Relaxed crystal structures

MnGeN2 (Pna21), relaxed in r2SCANh:
{"group": "Pna2_1", "cell": {"a": 5.458, "b": 6.627, "c": 5.243}, "sites": [["Mn", "4a", 0.0785, 0.1245, 0], ["Ge", "4a", 0.0716, 0.6252, 0.0023], ["N", "4a", 0.0606, 0.6035, 0.3557], ["N", "4a", 0.1034, 0.1474, 0.4013]]}
